Relaxed structures from a DFT study of these cases:
- a single Co adatom on bare TiN(111), ending in Ti
- a 2-atom Co cluster on bare TiN(111), ending in Ti
- a 3-atom Co cluster on bare TiN(111), ending in Ti
- a 4-atom Co cluster on bare TiN(111), ending in Ti
- a 5-atom Co cluster on bare TiN(111), ending in Ti
- a 6-atom Co cluster on bare TiN(111), ending in Ti

They can include metastable forms and reference structures, such as a clean host or a free molecule. Learned potentials proposed many of the starting structures, and made any amorphous part.

A slab (Co3N36O12Ti48), relaxed in PBEsol with the first 48 atoms held:
99
Lattice="10.3475 0 0 -5.1737 8.9612 0 0 0 26.7" pbc="T T F"
O 1.725 0 2
O 6.898 0 2
O -0.862 1.494 2
O 4.311 1.494 2
O 1.725 2.987 2
O 6.898 2.987 2
O -0.862 4.481 2
O 4.311 4.481 2
O -3.449 5.974 2
O 1.725 5.974 2
O -0.862 7.468 2
O 4.311 7.468 2
Ti 3.449 0 2.95
Ti 8.623 0 2.95
Ti 0.862 1.494 2.95
Ti 6.036 1.494 2.95
Ti -1.725 2.987 2.95
Ti 3.449 2.987 2.95
Ti 0.862 4.481 2.95
Ti 6.036 4.481 2.95
Ti -1.725 5.974 2.95
Ti 3.449 5.974 2.95
Ti -4.312 7.468 2.95
Ti 0.862 7.468 2.95
N 0 0 4.17
N 5.174 0 4.17
N 2.587 1.494 4.17
N 7.761 1.494 4.17
N 0 2.987 4.17
N 5.174 2.987 4.17
N -2.587 4.481 4.17
N 2.587 4.481 4.17
N 0 5.974 4.17
N 5.174 5.974 4.17
N -2.587 7.468 4.17
N 2.587 7.468 4.17
Ti 1.725 0 5.389
Ti 6.898 0 5.389
Ti -0.862 1.494 5.389
Ti 4.311 1.494 5.389
Ti 1.725 2.987 5.389
Ti 6.898 2.987 5.389
Ti -0.862 4.481 5.389
Ti 4.311 4.481 5.389
Ti -3.449 5.974 5.389
Ti 1.725 5.974 5.389
Ti -0.862 7.468 5.389
Ti 4.311 7.468 5.389
N 8.633 0.003 6.61
N 0.868 1.489 6.609
N 6.027 1.492 6.612
N 3.445 2.982 6.61
N 8.612 2.994 6.596
N 0.865 4.494 6.596
N 6.023 4.476 6.613
N -1.724 5.976 6.61
N 3.458 5.982 6.613
N -4.304 7.463 6.616
N 0.876 7.478 6.613
N -1.721 8.954 6.616
Ti 2.589 1.467 7.841
Ti 7.743 1.498 7.815
Ti -0.011 3.006 7.783
Ti 2.592 4.498 7.816
Ti 7.741 4.486 7.829
Ti 0.006 5.994 7.829
Ti -2.577 7.455 7.85
Ti 2.622 7.472 7.85
Ti -5.15 8.947 7.842
Ti 5.152 2.96 7.851
Ti 5.178 5.973 7.852
Ti -0.001 8.96 7.851
N -0.853 1.498 8.998
N 1.72 2.984 8.999
N 6.884 2.995 9.05
N -0.872 4.503 9.02
N 6.9 0 9.058
N 4.318 1.479 9.096
N 4.314 4.482 9.058
N 1.729 5.993 9.051
N 6.897 5.97 9.086
N -0.855 7.468 9.085
N 4.325 7.457 9.096
N -3.442 8.954 9.092
Ti 3.456 0.018 10.142
Ti -1.712 5.96 10.142
Ti 6.027 7.473 10.142
Ti 8.612 0.078 10.178
Ti 6.136 1.507 10.205
Ti 0.817 1.583 10.219
Ti -1.681 2.952 10.162
Ti 3.397 3.039 10.181
Ti 0.88 4.43 10.162
Ti 6.032 4.474 10.16
Ti 3.398 5.899 10.204
Ti 0.874 7.473 10.156
Co 8.153 1.54 11.857
Co 0.025 2.941 11.851
Co 2.348 4.16 11.858

A slab (Co3N36O12Ti48, net moment 1.2 μB), relaxed in PBEsol with the first 48 atoms held:
99
Lattice="10.3475 0 0 -5.1737 8.9612 0 0 0 26.7" pbc="T T F"
O 1.725 0 2
O 6.898 0 2
O -0.862 1.494 2
O 4.311 1.494 2
O 1.725 2.987 2
O 6.898 2.987 2
O -0.862 4.481 2
O 4.311 4.481 2
O -3.449 5.974 2
O 1.725 5.974 2
O -0.862 7.468 2
O 4.311 7.468 2
Ti 3.449 0 2.95
Ti 8.623 0 2.95
Ti 0.862 1.494 2.95
Ti 6.036 1.494 2.95
Ti -1.725 2.987 2.95
Ti 3.449 2.987 2.95
Ti 0.862 4.481 2.95
Ti 6.036 4.481 2.95
Ti -1.725 5.974 2.95
Ti 3.449 5.974 2.95
Ti -4.312 7.468 2.95
Ti 0.862 7.468 2.95
N 0 0 4.17
N 5.174 0 4.17
N 2.587 1.494 4.17
N 7.761 1.494 4.17
N 0 2.987 4.17
N 5.174 2.987 4.17
N -2.587 4.481 4.17
N 2.587 4.481 4.17
N 0 5.974 4.17
N 5.174 5.974 4.17
N -2.587 7.468 4.17
N 2.587 7.468 4.17
Ti 1.725 0 5.389
Ti 6.898 0 5.389
Ti -0.862 1.494 5.389
Ti 4.311 1.494 5.389
Ti 1.725 2.987 5.389
Ti 6.898 2.987 5.389
Ti -0.862 4.481 5.389
Ti 4.311 4.481 5.389
Ti -3.449 5.974 5.389
Ti 1.725 5.974 5.389
Ti -0.862 7.468 5.389
Ti 4.311 7.468 5.389
N 3.458 0.004 6.614
N 0.862 1.503 6.614
N 6.043 1.481 6.611
N 3.447 2.983 6.601
N 8.616 2.982 6.614
N 0.848 4.481 6.611
N 6.041 4.481 6.601
N -1.732 5.98 6.614
N 3.447 5.979 6.601
N -4.304 7.48 6.611
N 0.861 7.459 6.614
N 3.457 8.958 6.614
Ti 0.018 0.016 7.849
Ti 2.59 1.499 7.839
Ti 7.766 1.47 7.849
Ti -0.023 2.995 7.849
Ti 5.187 2.965 7.811
Ti 2.561 4.481 7.811
Ti 7.755 4.481 7.839
Ti -0.023 5.967 7.849
Ti 5.187 5.997 7.811
Ti -2.582 7.492 7.849
Ti 2.59 7.463 7.839
Ti 0.018 8.945 7.849
N 4.32 1.479 9.043
N 1.708 2.987 9.043
N 6.907 2.973 9.043
N 4.312 4.481 8.972
N -3.44 5.989 9.043
N 1.708 5.975 9.043
N 4.32 7.483 9.043
N 1.731 0.011 9.086
N -0.862 1.494 9.084
N -0.874 4.481 9.086
N -0.862 7.468 9.084
N 1.731 8.951 9.086
Ti 3.457 0.015 10.153
Ti 0.871 1.508 10.153
Ti 6.003 1.553 10.172
Ti 3.482 3.044 10.177
Ti 8.607 2.988 10.153
Ti 0.93 4.481 10.172
Ti 5.971 4.481 10.177
Ti 3.482 5.918 10.177
Ti -1.741 5.974 10.153
Ti 6.002 7.41 10.172
Ti 0.871 7.454 10.153
Ti 3.457 8.947 10.153
Co 5.012 3.268 11.915
Co 2.91 4.48 11.914
Co 5.01 5.693 11.915

A slab (Co3N36O12Ti48, net moment 1.2 μB), relaxed in PBEsol with the first 48 atoms held:
99
Lattice="10.3475 0 0 -5.1737 8.9612 0 0 0 26.7" pbc="T T F"
O 1.725 0 2
O 6.898 0 2
O -0.862 1.494 2
O 4.311 1.494 2
O 1.725 2.987 2
O 6.898 2.987 2
O -0.862 4.481 2
O 4.311 4.481 2
O -3.449 5.974 2
O 1.725 5.974 2
O -0.862 7.468 2
O 4.311 7.468 2
Ti 3.449 0 2.95
Ti 8.623 0 2.95
Ti 0.862 1.494 2.95
Ti 6.036 1.494 2.95
Ti -1.725 2.987 2.95
Ti 3.449 2.987 2.95
Ti 0.862 4.481 2.95
Ti 6.036 4.481 2.95
Ti -1.725 5.974 2.95
Ti 3.449 5.974 2.95
Ti -4.312 7.468 2.95
Ti 0.862 7.468 2.95
N 0 0 4.17
N 5.174 0 4.17
N 2.587 1.494 4.17
N 7.761 1.494 4.17
N 0 2.987 4.17
N 5.174 2.987 4.17
N -2.587 4.481 4.17
N 2.587 4.481 4.17
N 0 5.974 4.17
N 5.174 5.974 4.17
N -2.587 7.468 4.17
N 2.587 7.468 4.17
Ti 1.725 0 5.389
Ti 6.898 0 5.389
Ti -0.862 1.494 5.389
Ti 4.311 1.494 5.389
Ti 1.725 2.987 5.389
Ti 6.898 2.987 5.389
Ti -0.862 4.481 5.389
Ti 4.311 4.481 5.389
Ti -3.449 5.974 5.389
Ti 1.725 5.974 5.389
Ti -0.862 7.468 5.389
Ti 4.311 7.468 5.389
N 3.446 0.004 6.601
N 8.615 0.005 6.614
N 0.861 1.485 6.614
N 6.043 1.506 6.61
N -1.716 2.991 6.614
N 3.457 2.984 6.614
N 0.87 4.468 6.611
N 6.035 4.49 6.614
N -1.727 5.97 6.601
N 3.442 5.968 6.614
N 0.867 7.467 6.601
N 6.021 7.467 6.611
Ti 5.186 0.022 7.808
Ti 2.589 1.489 7.838
Ti 7.766 1.518 7.848
Ti 5.192 3.004 7.848
Ti -2.584 4.485 7.839
Ti 0.012 5.952 7.811
Ti 5.15 5.981 7.849
Ti -2.613 7.467 7.809
Ti 2.581 7.467 7.839
Ti 5.15 8.954 7.849
Ti 0.019 2.971 7.851
Ti 2.591 4.456 7.851
N 1.707 0 9.042
N 6.907 0.015 9.041
N 4.32 1.509 9.041
N -0.855 4.466 9.045
N 1.733 5.96 9.044
N 6.881 5.973 9.043
N -0.862 7.468 8.97
N -0.862 1.494 9.084
N 1.73 2.977 9.089
N 6.905 2.998 9.084
N 4.311 4.48 9.085
N 4.299 7.467 9.085
Ti 6.002 1.435 10.171
Ti 0.871 1.478 10.154
Ti -1.717 3.001 10.152
Ti 3.457 2.972 10.153
Ti 0.827 4.543 10.177
Ti 6.045 4.494 10.152
Ti -1.692 6.033 10.179
Ti 3.432 5.974 10.154
Ti -4.244 7.467 10.172
Ti 0.796 7.469 10.177
Ti -1.692 8.905 10.175
Ti 3.432 8.96 10.152
Co -0.156 6.253 11.907
Co -2.27 7.475 11.908
Co -0.159 8.697 11.905

A slab (Co3N36O12Ti48, net moment 10.9 μB), relaxed in r2SCAN+rVV10 with the first 48 atoms held:
99
Lattice="10.3475 0 0 -5.1737 8.9612 0 0 0 26.7" pbc="T T F"
O 1.725 0 2
O 6.898 0 2
O -0.862 1.494 2
O 4.311 1.494 2
O 1.725 2.987 2
O 6.898 2.987 2
O -0.862 4.481 2
O 4.311 4.481 2
O -3.449 5.974 2
O 1.725 5.974 2
O -0.862 7.468 2
O 4.311 7.468 2
Ti 3.449 0 2.95
Ti 8.623 0 2.95
Ti 0.862 1.494 2.95
Ti 6.036 1.494 2.95
Ti -1.725 2.987 2.95
Ti 3.449 2.987 2.95
Ti 0.862 4.481 2.95
Ti 6.036 4.481 2.95
Ti -1.725 5.974 2.95
Ti 3.449 5.974 2.95
Ti -4.312 7.468 2.95
Ti 0.862 7.468 2.95
N 0 0 4.17
N 5.174 0 4.17
N 2.587 1.494 4.17
N 7.761 1.494 4.17
N 0 2.987 4.17
N 5.174 2.987 4.17
N -2.587 4.481 4.17
N 2.587 4.481 4.17
N 0 5.974 4.17
N 5.174 5.974 4.17
N -2.587 7.468 4.17
N 2.587 7.468 4.17
Ti 1.725 0 5.389
Ti 6.898 0 5.389
Ti -0.862 1.494 5.389
Ti 4.311 1.494 5.389
Ti 1.725 2.987 5.389
Ti 6.898 2.987 5.389
Ti -0.862 4.481 5.389
Ti 4.311 4.481 5.389
Ti -3.449 5.974 5.389
Ti 1.725 5.974 5.389
Ti -0.862 7.468 5.389
Ti 4.311 7.468 5.389
N 3.455 0.004 6.628
N 0.863 1.5 6.628
N 6.042 1.483 6.624
N 3.448 2.985 6.618
N 8.617 2.984 6.628
N 0.851 4.481 6.624
N 6.039 4.481 6.618
N -1.73 5.977 6.628
N 3.448 5.977 6.618
N -4.306 7.478 6.624
N 0.863 7.461 6.628
N 3.455 8.958 6.628
Ti 5.182 2.974 7.841
Ti 2.572 4.481 7.841
Ti 5.181 5.987 7.841
Ti 0.012 0.012 7.871
Ti 2.586 1.492 7.863
Ti 7.765 1.477 7.871
Ti -0.016 2.991 7.871
Ti -2.585 4.481 7.863
Ti -0.016 5.97 7.871
Ti -2.582 7.484 7.871
Ti 2.586 7.469 7.863
Ti 0.012 8.949 7.871
N 4.312 4.481 9.03
N 1.73 0.009 9.096
N -0.862 1.494 9.105
N 4.319 1.483 9.071
N 1.711 2.988 9.071
N 6.905 2.976 9.071
N -0.872 4.481 9.096
N -3.443 5.986 9.071
N 1.711 5.974 9.071
N -0.862 7.468 9.105
N 4.318 7.479 9.071
N 1.729 8.953 9.096
Ti 3.448 0.02 10.219
Ti 0.879 1.503 10.219
Ti 6.014 1.532 10.207
Ti 3.468 3.021 10.219
Ti 8.607 2.998 10.219
Ti 0.907 4.481 10.207
Ti 5.998 4.481 10.218
Ti 3.469 5.941 10.218
Ti -1.741 5.964 10.219
Ti 6.014 7.429 10.207
Ti 0.879 7.459 10.219
Ti 3.448 8.942 10.219
Co 5.035 3.226 12.075
Co 2.863 4.481 12.075
Co 5.035 5.735 12.075

A slab (Co3N36O12Ti48, net moment 1.3 μB), relaxed in RPBE with the first 48 atoms held:
99
Lattice="10.3475 0 0 -5.1737 8.9612 0 0 0 26.7" pbc="T T F"
O 1.725 0 2
O 6.898 0 2
O -0.862 1.494 2
O 4.311 1.494 2
O 1.725 2.987 2
O 6.898 2.987 2
O -0.862 4.481 2
O 4.311 4.481 2
O -3.449 5.974 2
O 1.725 5.974 2
O -0.862 7.468 2
O 4.311 7.468 2
Ti 3.449 0 2.95
Ti 8.623 0 2.95
Ti 0.862 1.494 2.95
Ti 6.036 1.494 2.95
Ti -1.725 2.987 2.95
Ti 3.449 2.987 2.95
Ti 0.862 4.481 2.95
Ti 6.036 4.481 2.95
Ti -1.725 5.974 2.95
Ti 3.449 5.974 2.95
Ti -4.312 7.468 2.95
Ti 0.862 7.468 2.95
N 0 0 4.17
N 5.174 0 4.17
N 2.587 1.494 4.17
N 7.761 1.494 4.17
N 0 2.987 4.17
N 5.174 2.987 4.17
N -2.587 4.481 4.17
N 2.587 4.481 4.17
N 0 5.974 4.17
N 5.174 5.974 4.17
N -2.587 7.468 4.17
N 2.587 7.468 4.17
Ti 1.725 0 5.389
Ti 6.898 0 5.389
Ti -0.862 1.494 5.389
Ti 4.311 1.494 5.389
Ti 1.725 2.987 5.389
Ti 6.898 2.987 5.389
Ti -0.862 4.481 5.389
Ti 4.311 4.481 5.389
Ti -3.449 5.974 5.389
Ti 1.725 5.974 5.389
Ti -0.862 7.468 5.389
Ti 4.311 7.468 5.389
N 3.455 0.004 6.661
N 0.862 1.501 6.661
N 6.041 1.485 6.659
N 3.448 2.985 6.652
N 8.617 2.984 6.661
N 0.852 4.481 6.659
N 6.038 4.481 6.652
N -1.73 5.978 6.661
N 3.448 5.976 6.652
N -4.306 7.476 6.659
N 0.862 7.461 6.661
N 3.455 8.958 6.661
Ti 0.016 0.014 7.925
Ti 2.589 1.498 7.917
Ti 7.765 1.473 7.925
Ti -0.02 2.994 7.925
Ti 5.184 2.97 7.899
Ti 2.567 4.481 7.899
Ti 7.756 4.481 7.917
Ti -0.02 5.967 7.925
Ti 5.184 5.992 7.899
Ti -2.583 7.489 7.925
Ti 2.589 7.464 7.917
Ti 0.016 8.948 7.925
N 4.312 4.481 9.101
N 1.731 0.012 9.176
N -0.862 1.494 9.178
N 4.319 1.48 9.15
N 1.709 2.987 9.15
N 6.906 2.974 9.15
N -0.875 4.481 9.176
N -3.441 5.987 9.15
N 1.71 5.975 9.15
N -0.862 7.468 9.178
N 4.319 7.481 9.15
N 1.731 8.95 9.176
Ti 3.453 0.011 10.303
Ti 0.869 1.502 10.303
Ti 6.014 1.532 10.309
Ti 3.473 3.028 10.335
Ti 8.612 2.989 10.303
Ti 0.907 4.481 10.309
Ti 5.989 4.481 10.335
Ti 3.473 5.934 10.335
Ti -1.736 5.973 10.303
Ti 6.014 7.429 10.31
Ti 0.869 7.459 10.303
Ti 3.453 8.951 10.303
Co 5.027 3.242 12.155
Co 2.882 4.481 12.155
Co 5.027 5.72 12.155

A slab (Co4N36O12Ti48, net moment 2.8 μB), relaxed in PBEsol with the first 48 atoms held:
100
Lattice="10.3475 0 0 -5.1737 8.9612 0 0 0 26.7" pbc="T T F"
O 1.725 0 2
O 6.898 0 2
O -0.862 1.494 2
O 4.311 1.494 2
O 1.725 2.987 2
O 6.898 2.987 2
O -0.862 4.481 2
O 4.311 4.481 2
O -3.449 5.974 2
O 1.725 5.974 2
O -0.862 7.468 2
O 4.311 7.468 2
Ti 3.449 0 2.95
Ti 8.623 0 2.95
Ti 0.862 1.494 2.95
Ti 6.036 1.494 2.95
Ti -1.725 2.987 2.95
Ti 3.449 2.987 2.95
Ti 0.862 4.481 2.95
Ti 6.036 4.481 2.95
Ti -1.725 5.974 2.95
Ti 3.449 5.974 2.95
Ti -4.312 7.468 2.95
Ti 0.862 7.468 2.95
N 0 0 4.17
N 5.174 0 4.17
N 2.587 1.494 4.17
N 7.761 1.494 4.17
N 0 2.987 4.17
N 5.174 2.987 4.17
N -2.587 4.481 4.17
N 2.587 4.481 4.17
N 0 5.974 4.17
N 5.174 5.974 4.17
N -2.587 7.468 4.17
N 2.587 7.468 4.17
Ti 1.725 0 5.389
Ti 6.898 0 5.389
Ti -0.862 1.494 5.389
Ti 4.311 1.494 5.389
Ti 1.725 2.987 5.389
Ti 6.898 2.987 5.389
Ti -0.862 4.481 5.389
Ti 4.311 4.481 5.389
Ti -3.449 5.974 5.389
Ti 1.725 5.974 5.389
Ti -0.862 7.468 5.389
Ti 4.311 7.468 5.389
N 3.451 0.001 6.593
N 8.611 0.006 6.615
N 0.854 1.491 6.611
N 6.042 1.511 6.61
N -1.719 2.993 6.617
N 3.46 2.994 6.611
N 0.875 4.464 6.614
N 6.04 4.495 6.615
N -1.72 5.966 6.602
N 3.444 5.974 6.617
N 0.871 7.461 6.602
N 6.021 7.473 6.61
Ti 5.199 0.007 7.793
Ti 10.316 0.003 7.85
Ti 2.585 1.499 7.804
Ti 5.189 3.015 7.85
Ti -2.582 4.484 7.847
Ti 0.019 5.945 7.819
Ti -2.605 7.451 7.792
Ti 2.583 7.466 7.847
Ti 7.757 1.519 7.851
Ti 0.006 2.968 7.857
Ti 2.602 4.468 7.857
Ti 5.155 5.992 7.852
N 4.331 1.517 9.008
N -0.851 7.454 8.969
N -3.474 8.959 9.006
N 6.905 0.016 9.058
N 9.478 1.497 9.099
N 1.73 2.985 9.074
N 6.902 2.999 9.096
N -0.852 4.468 9.064
N 4.316 4.489 9.099
N 1.735 5.962 9.064
N 6.885 5.978 9.057
N 4.302 7.473 9.096
Ti 3.45 0.01 10.088
Ti 8.614 0.008 10.153
Ti 5.997 1.443 10.182
Ti 0.944 1.48 10.194
Ti 3.428 2.916 10.194
Ti -1.716 3 10.157
Ti 0.84 4.532 10.195
Ti 6.043 4.498 10.152
Ti -1.68 6.037 10.18
Ti 3.442 5.978 10.159
Ti -4.237 7.484 10.181
Ti 0.796 7.465 10.181
Co 2.753 1.194 11.924
Co -0.253 6.415 11.967
Co -2.325 7.641 11.953
Co -0.279 8.816 11.952

A slab (Co4N36O12Ti48, net moment 1.4 μB), relaxed in PBEsol with the first 48 atoms held:
100
Lattice="10.3475 0 0 -5.1737 8.9612 0 0 0 26.7" pbc="T T F"
O 1.725 0 2
O 6.898 0 2
O -0.862 1.494 2
O 4.311 1.494 2
O 1.725 2.987 2
O 6.898 2.987 2
O -0.862 4.481 2
O 4.311 4.481 2
O -3.449 5.974 2
O 1.725 5.974 2
O -0.862 7.468 2
O 4.311 7.468 2
Ti 3.449 0 2.95
Ti 8.623 0 2.95
Ti 0.862 1.494 2.95
Ti 6.036 1.494 2.95
Ti -1.725 2.987 2.95
Ti 3.449 2.987 2.95
Ti 0.862 4.481 2.95
Ti 6.036 4.481 2.95
Ti -1.725 5.974 2.95
Ti 3.449 5.974 2.95
Ti -4.312 7.468 2.95
Ti 0.862 7.468 2.95
N 0 0 4.17
N 5.174 0 4.17
N 2.587 1.494 4.17
N 7.761 1.494 4.17
N 0 2.987 4.17
N 5.174 2.987 4.17
N -2.587 4.481 4.17
N 2.587 4.481 4.17
N 0 5.974 4.17
N 5.174 5.974 4.17
N -2.587 7.468 4.17
N 2.587 7.468 4.17
Ti 1.725 0 5.389
Ti 6.898 0 5.389
Ti -0.862 1.494 5.389
Ti 4.311 1.494 5.389
Ti 1.725 2.987 5.389
Ti 6.898 2.987 5.389
Ti -0.862 4.481 5.389
Ti 4.311 4.481 5.389
Ti -3.449 5.974 5.389
Ti 1.725 5.974 5.389
Ti -0.862 7.468 5.389
Ti 4.311 7.468 5.389
N 3.449 0 6.603
N 0.848 1.496 6.611
N 6.039 1.496 6.603
N 3.449 2.991 6.603
N 8.614 2.994 6.614
N 0.864 4.473 6.614
N 6.044 4.495 6.611
N -1.715 5.982 6.613
N 3.459 5.97 6.614
N -4.309 7.48 6.613
N 0.872 7.457 6.611
N 3.441 8.959 6.614
Ti 10.32 0.01 7.846
Ti 2.566 1.495 7.811
Ti 7.757 1.494 7.839
Ti -0.027 2.98 7.847
Ti 5.185 3.006 7.812
Ti -2.58 4.51 7.847
Ti 2.589 4.478 7.839
Ti 0.023 5.955 7.846
Ti 5.195 5.995 7.847
Ti 2.594 7.441 7.847
Ti -2.585 7.472 7.838
Ti 0.011 8.944 7.811
N 1.71 0.003 9.039
N 4.313 1.497 8.996
N 1.711 2.991 9.04
N 6.907 3.003 9.04
N 4.321 4.496 9.04
N -0.853 7.456 9.039
N 1.734 8.951 9.039
N 9.466 1.497 9.089
N -0.861 4.483 9.087
N -3.438 5.993 9.09
N 1.737 5.959 9.089
N 4.313 7.47 9.087
Ti 8.603 0.006 10.153
Ti 3.482 0.057 10.198
Ti 0.926 1.5 10.169
Ti 5.981 1.498 10.199
Ti 3.481 2.942 10.199
Ti 8.604 2.992 10.153
Ti 6.009 4.434 10.169
Ti 0.877 4.467 10.153
Ti -1.71 6 10.151
Ti 3.463 5.96 10.153
Ti -4.297 7.493 10.151
Ti 0.836 7.526 10.169
Co 5.042 0.233 11.945
Co 2.854 1.496 11.945
Co 5.041 2.759 11.947
Co 4.313 1.497 13.661

A slab (Co4N36O12Ti48, net moment 1 μB), relaxed in PBEsol with the first 48 atoms held:
100
Lattice="10.3475 0 0 -5.1737 8.9612 0 0 0 26.7" pbc="T T F"
O 1.725 0 2
O 6.898 0 2
O -0.862 1.494 2
O 4.311 1.494 2
O 1.725 2.987 2
O 6.898 2.987 2
O -0.862 4.481 2
O 4.311 4.481 2
O -3.449 5.974 2
O 1.725 5.974 2
O -0.862 7.468 2
O 4.311 7.468 2
Ti 3.449 0 2.95
Ti 8.623 0 2.95
Ti 0.862 1.494 2.95
Ti 6.036 1.494 2.95
Ti -1.725 2.987 2.95
Ti 3.449 2.987 2.95
Ti 0.862 4.481 2.95
Ti 6.036 4.481 2.95
Ti -1.725 5.974 2.95
Ti 3.449 5.974 2.95
Ti -4.312 7.468 2.95
Ti 0.862 7.468 2.95
N 0 0 4.17
N 5.174 0 4.17
N 2.587 1.494 4.17
N 7.761 1.494 4.17
N 0 2.987 4.17
N 5.174 2.987 4.17
N -2.587 4.481 4.17
N 2.587 4.481 4.17
N 0 5.974 4.17
N 5.174 5.974 4.17
N -2.587 7.468 4.17
N 2.587 7.468 4.17
Ti 1.725 0 5.389
Ti 6.898 0 5.389
Ti -0.862 1.494 5.389
Ti 4.311 1.494 5.389
Ti 1.725 2.987 5.389
Ti 6.898 2.987 5.389
Ti -0.862 4.481 5.389
Ti 4.311 4.481 5.389
Ti -3.449 5.974 5.389
Ti 1.725 5.974 5.389
Ti -0.862 7.468 5.389
Ti 4.311 7.468 5.389
N 3.459 0.018 6.613
N 0.863 1.495 6.615
N 6.047 1.489 6.608
N 3.44 2.994 6.609
N 8.626 2.977 6.608
N 0.844 4.483 6.614
N 6.037 4.482 6.592
N -1.723 5.988 6.608
N 3.439 5.971 6.608
N -4.301 7.476 6.608
N 0.864 7.469 6.615
N 3.46 8.947 6.614
Ti 5.196 0.004 7.846
Ti 2.579 1.515 7.846
Ti 7.782 1.46 7.843
Ti -0.014 2.971 7.847
Ti 5.17 2.981 7.8
Ti -2.58 4.481 7.801
Ti 2.547 4.482 7.843
Ti -0.014 5.991 7.846
Ti 5.17 5.98 7.802
Ti 2.58 7.448 7.846
Ti -2.567 7.503 7.842
Ti -5.152 8.958 7.846
N 6.91 2.972 8.999
N 4.293 4.483 8.999
N -3.438 5.995 8.999
N 1.74 0.013 9.091
N 4.318 1.505 9.053
N 9.491 1.477 9.089
N 1.707 2.995 9.088
N -0.873 4.484 9.053
N 1.707 5.971 9.089
N -0.858 7.488 9.091
N 4.319 7.46 9.053
N 1.74 8.95 9.088
Ti 0.864 1.499 10.141
Ti 0.866 7.473 10.141
Ti 3.467 0.031 10.153
Ti 6.025 1.573 10.183
Ti 3.524 3.018 10.183
Ti 8.57 3.041 10.184
Ti 0.837 4.485 10.155
Ti 6.039 4.486 10.154
Ti -1.777 5.928 10.182
Ti 3.522 5.955 10.184
Ti 6.022 7.4 10.182
Ti 3.466 8.942 10.155
Co 5.266 3.148 11.899
Co 7.575 4.478 11.898
Co 5.264 5.812 11.899
Co 6.036 4.48 13.511

A slab (Co4N36O12Ti48, net moment 1.9 μB), relaxed in PBEsol with the first 48 atoms held:
100
Lattice="10.3475 0 0 -5.1737 8.9612 0 0 0 26.7" pbc="T T F"
O 1.725 0 2
O 6.898 0 2
O -0.862 1.494 2
O 4.311 1.494 2
O 1.725 2.987 2
O 6.898 2.987 2
O -0.862 4.481 2
O 4.311 4.481 2
O -3.449 5.974 2
O 1.725 5.974 2
O -0.862 7.468 2
O 4.311 7.468 2
Ti 3.449 0 2.95
Ti 8.623 0 2.95
Ti 0.862 1.494 2.95
Ti 6.036 1.494 2.95
Ti -1.725 2.987 2.95
Ti 3.449 2.987 2.95
Ti 0.862 4.481 2.95
Ti 6.036 4.481 2.95
Ti -1.725 5.974 2.95
Ti 3.449 5.974 2.95
Ti -4.312 7.468 2.95
Ti 0.862 7.468 2.95
N 0 0 4.17
N 5.174 0 4.17
N 2.587 1.494 4.17
N 7.761 1.494 4.17
N 0 2.987 4.17
N 5.174 2.987 4.17
N -2.587 4.481 4.17
N 2.587 4.481 4.17
N 0 5.974 4.17
N 5.174 5.974 4.17
N -2.587 7.468 4.17
N 2.587 7.468 4.17
Ti 1.725 0 5.389
Ti 6.898 0 5.389
Ti -0.862 1.494 5.389
Ti 4.311 1.494 5.389
Ti 1.725 2.987 5.389
Ti 6.898 2.987 5.389
Ti -0.862 4.481 5.389
Ti 4.311 4.481 5.389
Ti -3.449 5.974 5.389
Ti 1.725 5.974 5.389
Ti -0.862 7.468 5.389
Ti 4.311 7.468 5.389
N 8.613 0.006 6.611
N 0.863 1.496 6.592
N 6.023 1.49 6.616
N 3.457 2.997 6.602
N 8.607 2.985 6.61
N 0.866 4.493 6.602
N 6.03 4.483 6.618
N -1.721 5.961 6.615
N 3.46 5.992 6.614
N -4.302 7.462 6.611
N 0.868 7.464 6.618
N -1.719 8.946 6.61
Ti 2.614 1.487 7.792
Ti 7.73 1.492 7.85
Ti -0.019 3.007 7.792
Ti 5.168 2.991 7.848
Ti 2.604 4.511 7.821
Ti 7.742 4.466 7.849
Ti 0.006 5.971 7.848
Ti -2.572 7.44 7.849
Ti -0.004 8.937 7.849
Ti 5.171 8.957 7.801
Ti 5.189 5.987 7.857
Ti 2.59 7.487 7.856
N 9.458 1.499 9.004
N 1.734 3.003 8.967
N -3.432 8.941 9.004
N 6.892 0.001 9.096
N 4.319 1.482 9.055
N 6.889 2.986 9.092
N -0.876 4.481 9.055
N 4.319 4.495 9.064
N -3.446 5.969 9.096
N 1.733 5.989 9.064
N -0.859 7.459 9.093
N 4.314 7.473 9.069
Ti 0.86 1.49 10.081
Ti 6.024 1.491 10.15
Ti -1.721 5.962 10.15
Ti 8.705 0.018 10.191
Ti 3.406 0.059 10.178
Ti -1.653 2.979 10.177
Ti 3.377 2.995 10.182
Ti 0.906 4.422 10.182
Ti 6.026 4.483 10.158
Ti 3.426 5.933 10.19
Ti -4.337 7.548 10.191
Ti 0.869 7.461 10.157
Co 0.163 0.274 11.923
Co 2.294 1.608 11.944
Co 0.252 2.786 11.945
Co 2.313 4.006 11.968
